Relaxed structures from a DFT study of interstitial H near the interface of Al2O3 on GaN(0001)

They can include metastable forms and reference structures, such as a clean host or a free molecule. Learned potentials proposed many of the starting structures, and made any amorphous part.

A periodic cell (Al52Ga75H5N75O79, net moment 1 μB), relaxed in r2SCAN:
286
Lattice="11.4785 0 0 -0.4415 11.47 0 -0.3313 -0.3754 23.6772" pbc="T T T"
N 7.857 5.51 0.023
N 0.789 10.104 0.027
N 8.735 2.469 0.098
N 2.519 4.018 0.094
N 10.952 4.8 0.117
N 6.96 8.565 0.138
N 6.538 0.184 0.223
N 0.336 1.699 0.183
N 4.747 6.277 0.153
N 1.683 7.074 0.241
N 3.903 9.381 0.18
N 10.045 7.845 0.275
N 9.153 10.897 0.281
Ga 5.162 1.497 0.676
Ga 2.155 2.203 0.713
Ga 7.354 3.749 0.672
Ga 2.542 10.639 0.747
Ga 8.298 0.743 0.848
Ga 10.473 3.018 0.761
Ga 4.314 4.48 0.752
Ga 1.22 5.259 0.807
Ga 9.573 6.016 0.797
Ga 6.553 6.761 0.766
Ga 3.481 7.585 0.812
Ga 0.342 8.369 0.826
Ga 5.669 9.839 0.823
Ga 10.964 11.35 0.797
Ga 8.683 9.09 0.881
N 5.192 1.445 2.66
N 2.119 2.204 2.675
N 10.509 2.975 2.71
N 7.402 3.732 2.667
N 4.315 4.493 2.709
N 1.233 5.269 2.743
N 9.618 6.019 2.743
N 6.535 6.789 2.723
N 3.443 7.566 2.747
N 2.546 10.625 2.705
N 10.961 11.377 2.735
N 8.293 0.694 2.772
N 0.36 8.335 2.759
N 8.728 9.091 2.8
N 5.654 9.856 2.756
Ga 3.44 0.937 3.344
Ga 5.647 3.217 3.332
Ga 6.514 0.185 3.365
Ga 0.36 1.7 3.357
Ga 8.735 2.487 3.364
Ga 2.556 3.98 3.36
Ga 10.948 4.751 3.381
Ga 7.847 5.502 3.354
Ga 4.768 6.275 3.356
Ga 1.679 7.049 3.393
Ga 10.066 7.805 3.386
Ga 6.962 8.569 3.402
Ga 3.875 9.358 3.371
Ga 0.803 10.114 3.402
Ga 9.187 10.884 3.392
N 6.531 0.165 5.314
N 3.439 0.924 5.304
N 0.365 1.685 5.314
N 8.759 2.459 5.319
N 5.658 3.212 5.294
N 2.555 3.975 5.318
N 10.959 4.741 5.334
N 7.864 5.509 5.306
N 4.771 6.28 5.31
N 1.677 7.035 5.341
N 10.078 7.799 5.336
N 6.978 8.577 5.344
N 3.879 9.345 5.322
N 0.8 10.097 5.347
N 9.201 10.87 5.339
Ga 8.303 0.667 5.948
Ga 5.202 1.431 5.945
Ga 7.426 3.727 5.938
Ga 4.329 4.489 5.926
Ga 6.543 6.783 5.944
Ga -0.072 -0.091 5.986
Ga 2.122 2.192 5.972
Ga 10.529 2.955 5.971
Ga 1.241 5.251 5.986
Ga 9.629 6.013 5.959
Ga 3.445 7.557 5.953
Ga 0.359 8.313 5.987
Ga 8.758 9.081 5.966
Ga 5.644 9.853 5.962
Ga 2.562 10.617 5.98
N -0.053 -0.105 7.947
N 8.311 0.642 7.901
N 5.199 1.418 7.897
N 2.126 2.185 7.94
N 10.552 2.939 7.937
N 7.446 3.719 7.891
N 4.336 4.489 7.878
N 9.635 6.003 7.914
N 6.558 6.791 7.892
N 3.443 7.552 7.907
N 0.366 8.3 7.947
N 8.779 9.072 7.92
N 5.642 9.849 7.916
N 2.558 10.607 7.937
N 1.242 5.244 7.965
Ga 6.538 0.165 8.546
Ga 8.772 2.421 8.505
Ga 5.667 3.204 8.473
Ga 7.869 5.511 8.534
Ga 4.786 6.282 8.485
Ga 6.996 8.589 8.511
Ga 3.444 0.912 8.586
Ga 0.382 1.656 8.624
Ga 2.591 3.962 8.55
Ga 10.935 4.734 8.58
Ga 1.695 7.039 8.579
Ga 10.082 7.772 8.574
Ga 3.876 9.33 8.564
Ga 0.81 10.074 8.607
Ga 9.216 10.86 8.56
N 8.795 2.402 10.443
N 5.694 3.201 10.403
N 4.804 6.288 10.418
N 6.527 0.181 10.503
N 2.636 3.961 10.536
N 7.849 5.506 10.505
N 10.082 7.737 10.536
N 7.01 8.618 10.453
N 3.859 9.315 10.528
N 9.245 10.859 10.509
N 3.427 0.904 10.558
N 0.395 1.624 10.64
N 10.914 4.73 10.576
N 1.708 7.015 10.577
N 0.822 10.018 10.582
Ga 7.467 3.682 10.966
Ga 4.441 4.507 11.018
Ga 1.26 5.207 11.032
Ga 5.198 1.461 11.124
Ga 10.515 2.907 11.108
Ga 6.537 6.824 11.062
Ga 3.498 7.512 11.14
Ga 8.788 9.09 11.073
Ga 5.652 9.86 11.064
Ga 8.317 0.632 11.16
Ga 2.162 2.203 11.238
Ga 0.348 8.243 11.215
Ga 2.556 10.593 11.22
Ga 9.556 6.004 11.267
Ga -0.495 11.27 11.279
H 8.372 0.592 12.698
O 7.503 3.31 12.808
O 5.015 4.646 12.844
O 6.565 7.304 12.848
O 4.977 1.841 12.919
O 1.142 5.105 12.906
O 9.03 8.979 12.922
O 5.313 9.84 12.887
O 3.842 7.231 12.978
O 1.883 2.544 13.1
O 10.456 2.994 13.073
O 9.043 6.138 13.142
O -0.265 10.76 13.098
O 2.565 10.855 13.132
O 0.173 7.95 13.153
Al 5.865 3.206 13.525
Al 8.12 7.667 13.655
Al 0.506 3.634 13.785
Al 5.255 8.224 13.825
Al 8.846 2.868 13.864
Al 0.63 6.449 13.915
Al 4.191 10.772 13.916
Al 4.191 5.714 13.991
Al 10.526 9.267 14.033
Al 1.117 11.241 14.292
H 2.653 7.443 14.499
Al 2.765 2.593 14.658
O 8.611 1.342 14.77
O -0.358 5.259 14.836
O 2.228 6.623 14.846
Al 9.265 5.733 14.935
O 6.917 8.576 14.866
O 5.484 0.368 15.02
O 3.817 4.104 14.979
O 4.152 9.288 14.964
O 0.353 0.858 15.147
O 5.057 6.747 15.11
O 9.639 7.626 15.113
O 6.49 2.99 15.194
O 8.93 3.985 15.178
O 9.402 10.241 15.211
O 2.98 0.924 15.259
O 0.732 9.751 15.257
Al 10.095 0.491 15.389
O 1.24 3.247 15.42
Al 6.963 1.147 15.565
O 7.492 5.917 15.617
Al 7.919 9.615 15.944
Al 6.482 7.286 16.159
Al 7.404 4.202 16.277
Al 4.449 0.88 16.465
O 7.22 11.085 16.547
Al 0.549 1.969 16.644
Al -0.257 5 16.634
Al 4.307 4.147 16.715
Al 2.266 6.58 16.695
Al 4.019 9.169 16.69
O 10.282 1.358 16.895
O 9.647 5.812 16.946
O 2.478 8.293 16.937
Al 0.941 9.307 16.931
Al 9.628 7.614 17.035
O 0.627 6.391 17.057
O 7.949 8.245 17.082
O 6.108 1.448 17.174
O 3.802 2.505 17.165
O 5.28 8.057 17.346
O 5.899 4.601 17.369
O 10.755 8.951 17.433
O 3.922 10.789 17.427
O -0.165 3.496 17.52
O 3.197 5.333 17.465
O 8.445 3.804 17.762
Al 9.546 2.472 18.032
Al 7.119 0.39 18.064
O 1.503 1.434 18.092
O 1.543 9.962 18.518
Al 9.021 5.362 18.686
O 8.449 1.214 18.765
Al 3.265 2.379 18.88
O 9.691 7.245 18.971
Al 5.047 7.708 19.079
Al 10.245 9.334 19.128
Al 5.867 4.669 19.222
O 5.867 10.818 19.228
Al 1.502 0.059 19.251
O 2.087 3.718 19.291
O 8.648 10.147 19.326
Al 4.048 10.704 19.348
O -0.655 11.055 19.327
Al 0.268 3.486 19.409
O 10.677 4.976 19.43
Al 2.909 5.346 19.418
O 3.725 8.857 19.399
O 10.532 2.203 19.531
O 4.631 6.044 19.452
O 1.683 6.686 19.475
O 3.383 0.682 19.563
O 4.756 3.308 19.63
Al 1.924 8.496 19.649
Al 9.818 0.516 19.68
O 7.517 5.229 19.7
Al -0.203 6.684 19.781
O 6.487 8.123 19.923
Al 7.082 9.724 19.862
O 0.103 8.526 20.053
O 1.565 -0.218 21.148
O 6.715 2.12 21.313
O 0.53 3.651 21.305
O 3.026 5.143 21.309
O 3.947 10.663 21.301
O 9.286 0.638 21.408
O 5.789 4.785 21.504
O 10.776 6.337 21.53
O 2.025 8.706 21.46
O 3.395 2.318 21.568
Al 5.218 2.955 21.559
O 8.954 3.876 21.57
O 7.221 9.783 21.628
Al 3.155 0.5 21.701
Al 7.593 5.147 21.654
O 8.013 6.94 21.709
O 4.812 7.672 21.724
O 10.011 9.285 21.711
Al 0.463 9.633 21.768
Al 8.328 2.152 21.89
Al 2.22 3.657 21.899
Al 10.596 4.543 21.921
Al 6.623 8.088 21.884
Al 4.467 5.919 21.972
Al 3.653 9.041 22.009
Al 9.624 7.542 22.129
Al 8.747 10.493 22.146
H -0.01 1.299 22.839
H 6.244 -0.218 22.879
H 1.345 6.72 22.897
N 5.259 2.878 23.64
N 3.091 0.525 23.655

A periodic cell (Al52Ga75H5N75O79, charge +1), relaxed in r2SCAN:
286
Lattice="11.4785 0 0 -0.4415 11.47 0 -0.3313 -0.3754 23.6772" pbc="T T T"
N 7.858 5.493 0.039
N 0.792 10.081 0.036
N 8.738 2.455 0.112
N 2.523 3.999 0.071
N 10.952 4.78 0.136
N 6.535 0.168 0.233
N 0.333 1.684 0.191
N 4.748 6.263 0.18
N 6.955 8.552 0.156
N 3.901 9.358 0.207
N 1.681 7.056 0.257
N 10.039 7.832 0.297
N 9.155 10.89 0.28
Ga 5.154 1.478 0.671
Ga 2.154 2.19 0.701
Ga 7.35 3.733 0.679
Ga 10.471 3.002 0.78
Ga 4.309 4.461 0.753
Ga 1.226 5.236 0.808
Ga 9.571 6.001 0.812
Ga 6.556 6.747 0.784
Ga 3.475 7.564 0.835
Ga 0.338 8.35 0.839
Ga 5.667 9.827 0.841
Ga 2.539 10.623 0.755
Ga 10.964 11.334 0.802
Ga 8.296 0.729 0.854
Ga 8.679 9.086 0.89
N 5.178 1.439 2.66
N 2.107 2.198 2.67
N 10.495 2.968 2.726
N 7.389 3.726 2.674
N 4.301 4.486 2.712
N 1.223 5.258 2.746
N 6.526 6.784 2.738
N 2.534 10.619 2.713
N 10.948 11.37 2.741
N 8.281 0.69 2.778
N 9.605 6.012 2.757
N 3.431 7.558 2.765
N 0.347 8.326 2.77
N 8.716 9.089 2.809
N 5.643 9.852 2.771
Ga 3.426 0.934 3.344
Ga 5.634 3.211 3.334
Ga 6.501 0.184 3.37
Ga 0.348 1.693 3.36
Ga 8.718 2.482 3.374
Ga 2.543 3.971 3.363
Ga 10.936 4.746 3.389
Ga 7.833 5.494 3.367
Ga 4.757 6.267 3.364
Ga 1.665 7.039 3.399
Ga 10.051 7.801 3.394
Ga 6.95 8.565 3.413
Ga 3.863 9.353 3.378
Ga 0.788 10.107 3.405
Ga 9.172 10.882 3.401
N 6.508 0.178 5.319
N 3.416 0.931 5.303
N 0.338 1.687 5.317
N 8.728 2.466 5.329
N 5.635 3.219 5.295
N 2.532 3.978 5.322
N 10.932 4.744 5.342
N 7.837 5.51 5.318
N 4.751 6.284 5.316
N 1.654 7.036 5.345
N 10.051 7.803 5.343
N 3.858 9.351 5.327
N 0.774 10.099 5.346
N 9.173 10.877 5.347
N 6.956 8.583 5.354
Ga 5.178 1.443 5.947
Ga 4.308 4.493 5.928
Ga 11.379 -0.091 5.988
Ga 8.277 0.677 5.965
Ga 2.095 2.194 5.971
Ga 10.497 2.958 5.975
Ga 7.395 3.732 5.958
Ga 1.214 5.254 5.985
Ga 9.6 6.018 5.966
Ga 6.521 6.79 5.956
Ga 3.422 7.561 5.952
Ga 0.334 8.314 5.988
Ga 8.734 9.088 5.977
Ga 5.625 9.867 5.962
Ga 2.534 10.623 5.971
N -0.09 -0.105 7.943
N 8.278 0.665 7.919
N 5.165 1.447 7.895
N 2.085 2.191 7.935
N 10.503 2.947 7.937
N 7.399 3.734 7.913
N 4.307 4.506 7.875
N 9.592 6.015 7.918
N 6.529 6.811 7.902
N 3.414 7.567 7.903
N 0.334 8.304 7.943
N 8.749 9.087 7.928
N 5.62 9.882 7.912
N 2.519 10.62 7.919
N 1.203 5.254 7.958
Ga 8.725 2.446 8.543
Ga 5.622 3.225 8.511
Ga 2.56 3.974 8.527
Ga 4.756 6.298 8.488
Ga 6.962 8.615 8.52
Ga 3.852 9.358 8.534
Ga 6.498 0.203 8.561
Ga 3.416 0.919 8.569
Ga 0.33 1.661 8.609
Ga 10.889 4.743 8.571
Ga 7.829 5.525 8.56
Ga 1.665 7.048 8.572
Ga 10.049 7.783 8.58
Ga 0.775 10.078 8.603
Ga 9.179 10.876 8.576
N 5.615 3.243 10.45
N 4.765 6.322 10.416
N 6.468 0.262 10.516
N 3.394 0.907 10.529
N 8.728 2.449 10.485
N 2.59 3.97 10.49
N 7.797 5.532 10.53
N 10.048 7.752 10.535
N 6.965 8.671 10.457
N 3.84 9.373 10.476
N 9.198 10.886 10.526
N 0.322 1.626 10.604
N 10.858 4.74 10.55
N 1.685 7.018 10.566
N 0.783 10.014 10.57
Ga 7.383 3.715 11.047
Ga 1.207 5.201 10.989
Ga 2.106 2.193 11.128
Ga 10.464 2.924 11.133
Ga 4.363 4.557 11.053
Ga 6.495 6.873 11.071
Ga 3.475 7.592 11.079
Ga 8.754 9.11 11.085
Ga 5.61 9.936 11.065
Ga 8.266 0.668 11.188
Ga 5.115 1.52 11.181
Ga 0.32 8.232 11.232
Ga 2.519 10.596 11.197
Ga 9.522 6.021 11.268
Ga -0.528 11.265 11.286
H 8.299 0.607 12.723
O 1.075 4.969 12.83
O 6.558 7.391 12.847
O 7.321 3.35 12.876
O 4.795 4.788 12.899
O 3.882 7.551 12.894
O 9.044 8.969 12.92
O 5.293 10.059 12.882
O 4.703 1.961 13.001
O 1.87 2.372 12.968
O 10.426 2.983 13.09
O 9.039 6.145 13.14
O 0.202 7.835 13.134
O -0.273 10.7 13.092
O 2.527 10.798 13.083
Al 0.597 3.469 13.729
Al 8.123 7.673 13.663
Al 5.636 3.33 13.752
Al 5.296 8.45 13.783
Al 8.753 2.926 13.895
Al 4.068 6.086 13.877
Al 0.826 6.355 13.877
Al 4.124 11.005 13.961
Al 10.532 9.199 14.052
Al 1.112 11.084 14.286
Al 3.001 2.342 14.365
O 2.435 6.198 14.693
O 8.697 1.357 14.765
O -0.253 5.368 14.916
Al 9.379 5.772 14.914
O 6.932 8.652 14.85
O 5.614 0.492 15.02
O 4.174 3.602 14.986
O 4.255 9.486 14.989
O 3.177 0.698 15.146
O 5.042 6.879 15.092
O 9.584 7.67 15.113
O 0.489 0.747 15.207
O 6.692 3.002 15.228
O 8.992 4.068 15.173
O 0.687 9.537 15.208
O 9.442 10.289 15.212
O 1.478 3.096 15.26
Al 10.203 0.542 15.372
H 2.777 8.546 15.485
Al 7.082 1.207 15.603
O 7.538 5.979 15.678
Al 7.957 9.674 15.917
Al 6.486 7.338 16.123
Al 7.477 4.255 16.285
Al 2.506 6.477 16.417
Al 4.564 0.899 16.496
O 2.703 8.314 16.454
Al 0.72 2.06 16.601
O 7.258 11.108 16.576
Al 4.357 3.968 16.713
Al -0.088 5.263 16.698
Al 4.247 9.299 16.713
O 10.393 1.614 16.77
O 0.831 6.812 16.869
Al 0.826 8.896 16.854
O 9.765 5.899 17.003
Al 9.507 7.654 17.044
O 7.89 8.322 17.092
O 6.2 1.494 17.22
O 3.834 2.381 17.282
O 5.926 4.538 17.369
O 3.215 5.229 17.382
O 5.326 8.064 17.373
O 10.638 8.941 17.436
O 0.226 3.722 17.467
O 4.038 10.834 17.497
O 8.532 3.863 17.764
Al 9.534 2.47 18.01
Al 7.158 0.385 18.093
O 1.552 1.391 18.085
O 1.536 9.724 18.357
O 8.534 1.187 18.737
Al 9.058 5.385 18.723
Al 3.306 2.307 18.972
Al 1.559 -0.073 19.116
O 9.657 7.259 19.058
Al 5.074 7.676 19.096
Al 10.245 9.309 19.146
Al 5.895 4.629 19.203
Al 0.343 3.522 19.349
O 3.728 8.822 19.349
O 5.927 10.818 19.277
O -0.61 11.026 19.26
O 10.601 2.241 19.43
O 2.172 3.679 19.37
O 10.723 5.001 19.411
Al 2.932 5.324 19.406
O 4.642 6.007 19.4
O 1.667 6.641 19.441
O 8.686 10.157 19.391
Al 4.125 10.669 19.41
O 3.389 0.572 19.585
Al 9.908 0.53 19.676
O 4.822 3.256 19.672
O 7.532 5.211 19.712
Al 1.932 8.441 19.666
Al -0.219 6.687 19.854
O 6.501 8.113 19.947
Al 7.124 9.702 19.89
O 0.116 8.51 20.082
O 1.592 -0.329 21.094
O 6.742 2.082 21.334
O 0.535 3.65 21.29
O 3.045 5.145 21.31
O 3.979 10.6 21.326
O 9.358 0.653 21.404
O 3.395 2.269 21.532
O 5.8 4.772 21.528
O 2.048 8.627 21.473
Al 5.244 2.93 21.558
O 8.968 3.861 21.575
O 10.772 6.316 21.572
Al 3.145 0.443 21.675
Al 7.598 5.132 21.665
O 8.01 6.923 21.732
O 4.82 7.641 21.724
O 10.024 9.263 21.731
O 7.242 9.769 21.655
Al 0.478 9.581 21.776
Al 8.352 2.138 21.907
Al 2.233 3.638 21.858
Al 10.609 4.514 21.944
Al 6.628 8.077 21.906
Al 4.478 5.892 22.006
Al 3.659 8.993 22.047
Al 8.773 10.493 22.139
Al 9.614 7.529 22.154
H -0.028 1.289 22.848
H 6.245 -0.242 22.89
H 1.353 6.706 22.914
N 3.084 0.501 23.643
N 5.256 2.86 23.64

A periodic cell (Al52Ga75H5N75O79, charge -1), relaxed in r2SCAN:
286
Lattice="11.4785 0 0 -0.4415 11.47 0 -0.3313 -0.3754 23.6772" pbc="T T T"
N 7.855 5.512 0.048
N 0.785 10.099 0.041
N 8.733 2.474 0.121
N 2.518 4.021 0.051
N 10.941 4.8 0.128
N 6.53 0.185 0.233
N 0.327 1.701 0.188
N 4.739 6.279 0.183
N 6.955 8.567 0.155
N 3.897 9.378 0.183
N 1.675 7.075 0.251
N 10.032 7.847 0.304
N 9.144 10.907 0.285
Ga 5.148 1.496 0.669
Ga 2.153 2.214 0.685
Ga 7.345 3.754 0.679
Ga 4.297 4.478 0.743
Ga 2.538 10.639 0.738
Ga 10.469 3.023 0.771
Ga 1.22 5.25 0.788
Ga 9.566 6.016 0.809
Ga 6.548 6.762 0.774
Ga 3.472 7.588 0.816
Ga 0.333 8.367 0.833
Ga 5.659 9.839 0.822
Ga 10.958 11.35 0.793
Ga 8.29 0.747 0.851
Ga 8.673 9.101 0.887
N 5.177 1.449 2.662
N 2.104 2.212 2.663
N 10.496 2.98 2.721
N 7.388 3.737 2.678
N 4.297 4.496 2.71
N 1.221 5.269 2.736
N 6.524 6.793 2.734
N 2.533 10.629 2.705
N 10.948 11.382 2.736
N 8.28 0.701 2.778
N 9.605 6.021 2.759
N 3.428 7.569 2.754
N 0.347 8.335 2.768
N 8.716 9.098 2.809
N 5.641 9.861 2.76
Ga 3.422 0.944 3.335
Ga 5.631 3.222 3.329
Ga 6.499 0.191 3.363
Ga 0.348 1.705 3.354
Ga 8.72 2.494 3.37
Ga 2.541 3.982 3.357
Ga 10.938 4.756 3.387
Ga 7.833 5.504 3.365
Ga 4.754 6.277 3.354
Ga 1.666 7.047 3.392
Ga 10.052 7.809 3.39
Ga 6.949 8.572 3.404
Ga 3.86 9.362 3.367
Ga 0.789 10.117 3.397
Ga 9.174 10.891 3.393
N 6.512 0.179 5.311
N 3.414 0.934 5.296
N 0.34 1.692 5.311
N 8.734 2.473 5.324
N 5.637 3.224 5.29
N 2.533 3.982 5.316
N 10.938 4.747 5.341
N 7.842 5.512 5.316
N 4.753 6.285 5.308
N 1.658 7.037 5.34
N 10.057 7.803 5.339
N 6.962 8.58 5.344
N 3.858 9.349 5.316
N 0.777 10.102 5.339
N 9.182 10.878 5.337
Ga 8.288 0.68 5.95
Ga 5.178 1.447 5.939
Ga 4.308 4.496 5.929
Ga 5.627 9.861 5.947
Ga 11.387 -0.086 5.988
Ga 2.095 2.2 5.972
Ga 10.503 2.961 5.981
Ga 7.398 3.734 5.959
Ga 1.219 5.256 5.993
Ga 9.604 6.019 5.97
Ga 6.522 6.788 5.955
Ga 3.428 7.559 5.953
Ga 0.34 8.316 5.987
Ga 8.741 9.089 5.97
Ga 2.538 10.623 5.967
N -0.076 -0.102 7.939
N 8.301 0.662 7.893
N 5.169 1.442 7.881
N 2.086 2.195 7.929
N 10.512 2.946 7.939
N 7.404 3.728 7.909
N 4.306 4.5 7.871
N 9.598 6.009 7.918
N 6.533 6.798 7.898
N 3.425 7.554 7.899
N 0.343 8.301 7.937
N 8.763 9.083 7.915
N 5.625 9.861 7.885
N 2.527 10.611 7.91
N 1.211 5.249 7.962
Ga 6.519 0.184 8.51
Ga 8.732 2.44 8.545
Ga 5.621 3.223 8.514
Ga 4.764 6.281 8.512
Ga 6.975 8.604 8.507
Ga 3.858 9.345 8.536
Ga 3.412 0.918 8.561
Ga 0.339 1.661 8.632
Ga 2.567 3.969 8.554
Ga 10.897 4.74 8.589
Ga 7.835 5.517 8.573
Ga 1.675 7.046 8.581
Ga 10.06 7.778 8.583
Ga 0.783 10.074 8.61
Ga 9.195 10.872 8.575
N 6.515 0.217 10.43
N 5.61 3.229 10.443
N 4.783 6.288 10.435
N 6.993 8.653 10.43
N 3.388 0.908 10.502
N 8.735 2.436 10.479
N 2.595 3.961 10.514
N 7.805 5.517 10.536
N 10.062 7.742 10.53
N 3.849 9.348 10.468
N 9.225 10.879 10.516
N 0.331 1.626 10.625
N 10.866 4.736 10.561
N 1.696 7.016 10.556
N 0.791 10.008 10.566
Ga 1.219 5.206 11.01
Ga 5.634 9.913 11.031
Ga 5.169 1.448 11.084
Ga 7.377 3.696 11.055
Ga 4.369 4.537 11.134
Ga 6.508 6.869 11.092
Ga 3.49 7.563 11.117
Ga 8.774 9.106 11.084
Ga 8.275 0.648 11.174
Ga 2.114 2.189 11.189
Ga 10.461 2.921 11.162
Ga 0.333 8.227 11.244
Ga 2.534 10.593 11.196
Ga 9.525 6.02 11.29
Ga -0.507 11.258 11.315
H 8.28 0.554 12.704
O 1.087 5.04 12.839
O 6.582 7.456 12.83
O 5.328 10.089 12.825
O 4.949 1.585 12.904
O 7.285 3.304 12.855
O 3.908 7.467 12.895
O 9.1 8.994 12.909
O 1.807 2.431 13.024
O 4.727 4.65 12.998
O 2.534 10.854 13.043
O 10.371 3.038 13.098
O 9.025 6.182 13.143
O 0.221 7.857 13.132
O -0.24 10.714 13.114
Al 8.127 7.745 13.663
Al 5.561 3.1 13.756
Al 0.498 3.616 13.785
Al 5.238 8.522 13.783
Al 8.676 2.949 13.93
Al 0.879 6.416 13.926
Al 4.188 11.151 13.852
Al 4.15 6.066 14.057
Al 10.576 9.208 14.083
Al 1.164 11.05 14.34
Al 2.702 2.238 14.549
O 8.692 1.356 14.751
O 2.441 6.257 14.752
O 7.038 8.758 14.83
O -0.253 5.305 14.863
Al 9.363 5.804 14.917
O 4.216 9.613 14.902
O 4.182 3.027 14.979
O 5.12 7.186 15.034
O 5.605 0.517 15.077
O 9.653 7.676 15.11
O 3.053 0.605 15.19
O 0.483 0.769 15.234
O 6.741 2.999 15.201
O 8.967 4.109 15.18
O 0.693 9.531 15.228
O 9.482 10.311 15.227
O 1.342 3.146 15.339
Al 10.2 0.565 15.366
H 4.503 5.18 15.449
Al 7.079 1.22 15.642
O 7.52 6.041 15.703
Al 7.998 9.742 15.946
Al 6.525 7.474 16.113
Al 7.431 4.299 16.282
Al 4.52 0.944 16.488
Al 2.499 6.546 16.488
Al 4.304 4.013 16.56
Al 4.106 9.273 16.581
O 7.303 11.175 16.614
Al 0.631 2.058 16.676
Al -0.092 5.229 16.666
O 10.329 1.602 16.804
O 0.771 6.757 16.828
O 2.695 8.256 16.837
Al 0.962 8.902 16.873
O 9.768 5.899 16.991
Al 9.587 7.674 17.025
O 7.971 8.377 17.096
O 6.17 1.529 17.245
O 3.784 2.429 17.314
O 5.902 4.492 17.361
O 5.361 8.19 17.361
O 0.148 3.715 17.524
O 3.111 5.206 17.461
O 10.733 8.942 17.455
O 4.003 10.831 17.471
O 8.507 3.889 17.765
Al 9.487 2.49 18.043
Al 7.116 0.417 18.115
O 1.482 1.427 18.136
O 1.534 9.82 18.458
Al 9.048 5.409 18.712
O 8.482 1.218 18.793
Al 3.327 2.359 19
O 9.663 7.258 19.048
Al 5.061 7.72 19.04
Al 5.87 4.648 19.147
Al 10.264 9.348 19.127
Al 1.538 -0.024 19.167
Al 4.083 10.677 19.347
O 5.901 10.831 19.285
O -0.634 11.062 19.305
Al 0.312 3.517 19.384
Al 2.908 5.352 19.356
O 4.639 6.042 19.385
O 8.681 10.164 19.404
O 10.55 2.254 19.468
O 2.147 3.68 19.463
O 10.682 4.998 19.485
O 1.628 6.666 19.459
O 3.739 8.838 19.472
O 3.378 0.619 19.606
Al 9.869 0.544 19.695
O 4.826 3.287 19.708
O 7.506 5.225 19.71
Al 1.931 8.469 19.662
Al -0.228 6.706 19.856
O 6.483 8.118 19.945
Al 7.104 9.71 19.872
O 0.092 8.538 20.108
O 1.572 -0.278 21.136
O 0.503 3.638 21.325
O 3.03 5.19 21.307
O 3.972 10.648 21.339
O 9.335 0.666 21.429
O 6.726 2.092 21.365
O 2.025 8.653 21.487
O 3.408 2.298 21.563
Al 5.239 2.961 21.561
O 8.942 3.878 21.587
O 5.789 4.795 21.572
Al 7.578 5.15 21.643
O 10.772 6.346 21.591
O 7.226 9.78 21.647
Al 3.153 0.472 21.667
O 8.006 6.937 21.734
Al 2.226 3.666 21.809
O 4.825 7.657 21.76
O 10.009 9.283 21.765
Al 0.466 9.604 21.769
Al 8.34 2.156 21.913
Al 10.587 4.542 21.92
Al 6.617 8.087 21.888
Al 4.466 5.918 21.998
Al 3.657 9.021 21.995
Al 8.751 10.502 22.14
Al 9.608 7.55 22.157
H -0.03 1.308 22.844
H 6.233 -0.219 22.889
H 1.345 6.73 22.908
N 3.081 0.524 23.651
N 5.254 2.877 23.66
